Relaxed surfaces of CaCuP3 (P212121)

Miller indices refer to the conventional cell with roughly a = 5.6 Å, b = 6.8 Å, c = 9.8 Å. A slab's termination, or an adsorbate's site, needn't be the most stable one. Unless it was free, the lattice is the bulk crystal's, which may come from another functional.

A (012) slab (12 Ca, 12 Cu and 36 P atoms), relaxed in r2SCAN:
60
Lattice="5.625 0 0 0 16.7986 0 0 0 26.4724" pbc="T T F"
P 4.561 16.2 7.261
Ca 1.746 16.257 7.869
P 0.921 2.497 8.126
Cu 4.923 14.138 8.14
P 3.255 12.618 8.561
P 1.328 4.518 8.832
Cu 3.061 5.884 8.815
Ca 3.767 2.75 9.067
P 2.283 7.971 9.062
P 1.39 13.588 9.277
P 4.566 16.659 9.414
P 5.169 5.601 9.554
P 4.025 9.004 9.679
Ca 1.145 10.648 9.746
P 0.647 1.238 9.996
Cu 0.244 7.719 10.187
P 3.935 11.176 10.196
Cu 2.646 0.137 10.715
Ca 4.52 14.081 10.951
P 1.673 14.886 11.075
P 4.556 4.48 11.446
Ca 1.722 5.064 11.735
Cu 5.419 2.394 11.77
P 1.124 8.136 12.22
Cu 3.123 11.578 12.313
P 3.448 1.302 12.513
P 1.23 10.271 12.716
Ca 3.922 8.592 12.792
P 2.23 13.607 12.852
P 1.595 2.334 13.218
P 4.408 5.73 13.255
P 5.043 11.256 13.62
Ca 1.109 16.271 13.68
P 4.043 14.592 13.756
P 0.636 6.762 13.96
Cu 0.311 13.285 14.159
P 3.937 16.726 14.253
Ca 4.535 3 14.737
Cu 2.607 5.67 14.702
P 1.743 3.584 15.027
P 4.486 9.977 15.398
Ca 1.707 10.781 15.521
Cu 5.459 7.927 15.757
Cu 3.057 0.345 16.285
P 1.122 13.687 16.276
P 3.46 6.826 16.477
Ca 3.957 14.215 16.726
P 1.213 15.859 16.793
P 2.356 2.463 16.919
P 1.754 8.204 17.058
P 4.202 11.275 17.195
P 5.096 0.093 17.41
Ca 0.954 5.315 17.406
P 4.141 3.546 17.641
Cu 0.248 2.18 17.657
P 0.443 12.245 17.912
P 3.733 5.567 18.346
Cu 2.111 10.725 18.333
Ca 4.558 8.606 18.603
P 1.749 8.663 19.211

A (012) slab (12 Ca, 12 Cu and 36 P atoms), relaxed in r2SCAN:
60
Lattice="5.625 0 0 0 16.7986 0 0 0 26.4724" pbc="T T F"
P 4.581 16.252 7.251
Ca 1.765 16.239 7.87
P 0.915 2.494 8.115
Cu 4.872 14.192 8.166
P 3.233 12.639 8.554
P 1.327 4.522 8.818
Cu 3.058 5.904 8.795
P 2.291 8.007 8.968
Ca 3.761 2.758 9.064
P 1.369 13.604 9.29
P 4.58 16.651 9.41
P 5.165 5.598 9.551
P 4.024 9.012 9.682
Ca 1.129 10.645 9.716
P 0.646 1.248 9.989
Cu 0.258 7.714 10.163
P 3.918 11.186 10.185
Cu 2.663 0.13 10.719
Ca 4.531 14.049 10.988
P 1.676 14.892 11.092
P 4.558 4.476 11.442
Ca 1.724 5.071 11.724
Cu 5.426 2.395 11.769
P 1.136 8.124 12.205
Cu 3.117 11.577 12.31
P 3.457 1.3 12.518
P 1.225 10.262 12.688
Ca 3.935 8.591 12.772
P 2.232 13.608 12.866
P 1.604 2.337 13.219
P 4.417 5.727 13.253
P 5.044 11.255 13.607
Ca 1.123 16.272 13.701
P 4.037 14.601 13.784
P 0.645 6.765 13.955
Cu 0.304 13.286 14.162
P 3.949 16.739 14.267
Ca 4.537 2.993 14.748
Cu 2.613 5.669 14.703
P 1.745 3.588 15.031
P 4.488 9.971 15.38
Ca 1.719 10.814 15.485
Cu 5.475 7.935 15.753
Cu 3.071 0.35 16.309
P 1.105 13.676 16.287
P 3.458 6.816 16.483
Ca 3.942 14.218 16.757
P 1.211 15.851 16.791
P 2.352 2.466 16.921
P 1.768 8.212 17.062
P 4.182 11.259 17.182
Ca 0.949 5.306 17.408
P 5.104 0.057 17.504
Cu 0.245 2.16 17.678
P 4.139 3.543 17.654
P 0.421 12.224 17.919
Cu 2.06 10.671 18.306
P 3.728 5.57 18.357
Ca 4.577 8.624 18.603
P 1.769 8.611 19.221

A (001) slab (8 Ca, 8 Cu and 24 P atoms), relaxed in r2SCAN:
40
Lattice="5.625 0 0 0 6.8306 0 0 0 33.1548" pbc="T T F"
P 4.048 2.278 7.642
Ca 1.258 1.69 7.735
P 4.105 0.243 8.233
P 2.354 5.894 8.362
Cu 3.155 3.908 9.043
Cu 0.311 6.348 9.462
P 1.333 3.138 10.276
P 5.098 4.386 10.266
P 1.142 1.043 10.936
Ca 3.972 1.718 10.947
P 4.522 4.486 12.435
Ca 1.703 5.128 12.394
P 0.574 0.963 13.126
P 4.333 6.579 13.12
Cu 5.355 2.939 13.865
Cu 2.534 0.491 14.402
P 3.415 2.457 15.145
P 1.54 3.69 15.123
P 1.668 5.78 15.823
Ca 4.469 5.149 15.853
Ca 1.156 1.733 17.301
P 3.957 2.365 17.332
P 4.085 0.275 18.031
P 2.21 5.872 18.01
Cu 3.091 3.907 18.753
Cu 0.27 6.354 19.289
P 1.292 3.163 20.035
P 5.051 4.378 20.029
P 1.103 1.071 20.719
Ca 3.922 1.713 20.761
P 4.483 4.459 22.219
Ca 1.653 5.134 22.208
P 0.527 0.97 22.889
P 4.292 6.553 22.879
Cu 5.314 2.932 23.693
Cu 2.47 0.493 24.112
P 3.271 2.479 24.793
P 1.52 3.658 24.922
Ca 4.367 5.106 25.42
P 1.577 5.693 25.513

A (013) slab (16 Ca, 16 Cu and 48 P atoms), relaxed in r2SCAN with the first 26 atoms held:
80
Lattice="5.625 0 0 0 22.7042 0 0 0 27.879" pbc="T T F"
P 5.025 7.579 11.808
Cu 0.273 9.671 11.976
P 4.352 2.138 12.405
P 3.412 20.269 12.447
P 0.6 3.264 12.921
P 1.54 21.395 12.963
Cu 3.086 13.862 13.392
P 2.213 15.954 13.56
P 4.488 6.715 13.822
Cu 2.539 2.283 13.867
P 1.137 10.451 13.924
Ca 1.663 7.312 14.052
P 4.085 17.064 14.11
Ca 1.15 18.694 14.066
Ca 3.962 11.005 14.244
P 1.273 12.634 14.199
Ca 4.475 22.386 14.258
Cu 5.351 4.711 14.442
P 3.949 19.247 14.385
P 1.676 0.279 14.487
P 5.025 13.744 14.749
Cu 0.273 15.836 14.917
P 4.352 8.303 15.346
P 3.412 3.73 15.388
P 1.54 4.856 15.904
P 0.6 9.429 15.862
P 4.546 17.336 7.721
P 0.887 20.661 7.905
Cu 3.108 1.349 8.036
P 2.397 3.451 7.955
P 4.121 4.625 8.243
Ca 1.721 17.644 8.235
P 1.343 0.051 8.282
Ca 1.235 6.154 8.354
P 4.029 6.729 8.531
P 5.209 1.271 8.809
Cu 5.045 15.39 8.792
Ca 3.746 21.126 8.825
Cu 0.32 3.441 9.025
P 3.308 14.075 9.518
P 4.488 18.388 9.636
P 1.461 15.197 10.01
P 0.592 19.789 9.973
Cu 3.094 7.69 10.453
P 2.268 9.785 10.61
P 4.53 0.545 10.87
Cu 2.577 18.807 10.902
Ca 1.702 1.168 11.047
P 1.119 4.282 10.988
Ca 1.143 12.453 11.092
Ca 3.944 4.87 11.284
P 1.276 6.466 11.275
P 4.027 10.811 11.254
P 3.933 13.034 11.432
Ca 4.463 16.077 11.459
Cu 5.379 21.24 11.519
P 1.631 16.819 11.552
Cu 3.112 20.033 16.323
P 2.318 22.183 16.545
Ca 0.974 2.18 16.7
Cu 2.516 8.453 16.757
P 4.514 12.946 16.826
P 1.174 16.684 16.847
Ca 1.684 13.622 16.888
P 1.255 18.908 17.029
P 4.115 0.657 17.064
Ca 4.474 5.856 17.104
Ca 3.997 17.271 17.166
P 3.743 2.774 17.436
P 1.681 6.398 17.404
Cu 5.391 10.908 17.405
Cu 0.212 21.996 17.379
P 5.103 19.912 17.639
P 3.333 10.003 18.171
P 4.415 14.588 18.341
P 1.605 11.027 18.808
P 0.585 15.789 18.808
Cu 2.38 14.545 19.427
Ca 4.455 12.091 19.894
P 1.669 12.557 20.293

A (013) slab (16 Ca, 16 Cu and 48 P atoms), relaxed in r2SCAN with the first 26 atoms held:
80
Lattice="5.625 0 0 0 22.7042 0 0 0 27.879" pbc="T T F"
P 5.025 7.579 11.808
Cu 0.273 9.671 11.976
P 4.352 2.138 12.405
P 3.412 20.269 12.447
P 0.6 3.264 12.921
P 1.54 21.395 12.963
Cu 3.086 13.862 13.392
P 2.213 15.954 13.56
P 4.488 6.715 13.822
Cu 2.539 2.283 13.867
P 1.137 10.451 13.924
Ca 1.663 7.312 14.052
P 4.085 17.064 14.11
Ca 1.15 18.694 14.066
Ca 3.962 11.005 14.244
P 1.273 12.634 14.199
Ca 4.475 22.386 14.258
Cu 5.351 4.711 14.442
P 3.949 19.247 14.385
P 1.676 0.279 14.487
P 5.025 13.744 14.749
Cu 0.273 15.836 14.917
P 4.352 8.303 15.346
P 3.412 3.73 15.388
P 1.54 4.856 15.904
P 0.6 9.429 15.862
P 4.559 17.397 7.676
P 2.395 3.44 7.935
P 0.887 20.653 7.899
Cu 3.11 1.337 8.026
P 4.121 4.609 8.248
Ca 1.731 17.617 8.236
P 1.34 0.044 8.281
Ca 1.242 6.141 8.353
P 4.037 6.71 8.554
P 5.207 1.264 8.812
Cu 4.962 15.449 8.78
Ca 3.739 21.109 8.822
Cu 0.326 3.429 9.03
P 3.262 14.087 9.503
P 4.512 18.361 9.64
P 1.415 15.206 10.027
P 0.594 19.79 9.967
Cu 3.092 7.697 10.454
P 2.265 9.797 10.576
P 4.526 0.54 10.871
Cu 2.595 18.801 10.895
Ca 1.699 1.162 11.045
P 1.125 4.282 10.988
Ca 1.128 12.451 11.093
Ca 3.95 4.873 11.3
P 1.273 6.468 11.271
P 4.017 10.82 11.252
P 3.916 13.044 11.41
Ca 4.47 16.048 11.487
Cu 5.38 21.237 11.515
P 1.629 16.83 11.561
Cu 3.113 20.038 16.326
P 2.319 22.182 16.545
Ca 0.982 2.178 16.703
Cu 2.512 8.447 16.763
P 4.504 12.939 16.818
Ca 1.677 13.632 16.882
P 1.167 16.682 16.856
P 1.251 18.903 17.027
P 4.118 0.658 17.054
Ca 4.477 5.857 17.115
Ca 3.99 17.275 17.171
P 3.754 2.775 17.435
P 1.686 6.39 17.416
Cu 5.393 10.909 17.4
Cu 0.213 21.989 17.388
P 5.106 19.904 17.674
P 3.335 9.994 18.175
P 4.391 14.587 18.327
P 1.611 11.037 18.792
P 0.556 15.795 18.816
Cu 2.352 14.543 19.427
Ca 4.458 12.093 19.892
P 1.675 12.548 20.301

A (011) slab (8 Ca, 8 Cu and 24 P atoms), relaxed in r2SCAN:
40
Lattice="5.625 0 0 0 11.9257 0 0 0 25.3594" pbc="T T F"
P 0.8 7.124 7.387
P 4.52 4.295 7.761
Ca 4.514 1.493 8.315
Ca 3.624 6.95 8.264
P 1.224 8.85 8.636
P 1.672 1.906 8.678
P 0.581 5.282 8.695
Cu 2.598 3.959 9.066
Cu 2.992 10.129 9.082
P 5.099 9.627 9.749
P 2.285 0.212 9.936
Cu 5.429 5.84 10.775
Cu 0.335 11.325 11.004
P 4.091 0.811 11.123
P 3.444 4.556 11.109
P 4.499 7.895 11.074
Ca 1.17 2.424 11.579
Ca 1.671 8.333 11.584
P 1.594 5.303 12.125
P 3.996 2.694 12.27
P 1.183 10.999 13.09
P 4.407 8.39 13.235
Ca 4.484 5.36 13.776
Ca 3.982 11.269 13.78
P 1.279 0.956 14.237
P 1.686 5.798 14.286
P 0.632 9.137 14.25
Cu 3.147 2.368 14.356
Cu 2.616 7.853 14.584
P 5.098 1.555 15.424
P 2.287 4.066 15.61
Cu 0.18 3.564 16.277
Cu 5.41 9.734 16.294
P 4.036 4.843 16.723
P 3.394 8.411 16.665
P 4.484 11.787 16.681
Ca 1.701 0.274 17.044
Ca 0.812 6.743 17.096
P 1.708 9.398 17.598
P 3.613 6.569 17.972
